Relaxed point defects in Sr3Ca3Pd2Rh (P-6)

Each is one defect in a periodic cell, named by the atoms that it adds and removes. Nearby atoms may have rearranged, and its site needn't be the most stable one. Unless it was free, the lattice is the bulk crystal's, which may come from another functional.

One interstitial H atom (Ca6HPd4Rh2Sr6), relaxed in r2SCAN with the lattice free:
19
Lattice="8.0304 0.0735 0 3.9517 -6.9278 0 0 0 -9.348" pbc="T T T"
Sr 6.33 -2.786 -9.319
Sr 3.387 -0.073 -9.306
Ca 10.057 -6.764 -7.01
Ca 5.016 -5.128 -7.01
Pd 7.967 -4.591 -7.01
H 2.964 -3.673 -7.01
Rh 4.032 -2.362 -7.01
Ca 1.108 -1.864 -7.01
Sr 6.33 -2.786 -4.701
Sr 3.387 -0.073 -4.714
Pd 0.065 -0.012 -4.663
Sr 2.43 -4.034 -4.575
Ca 5.086 -5.12 -2.336
Pd 8.053 -4.559 -2.336
Rh 4.052 -2.286 -2.336
Ca 1.08 -1.737 -2.336
Ca 5.997 0.011 -2.336
Sr 2.43 -4.034 -0.097
Pd 0.065 -0.012 -0.009
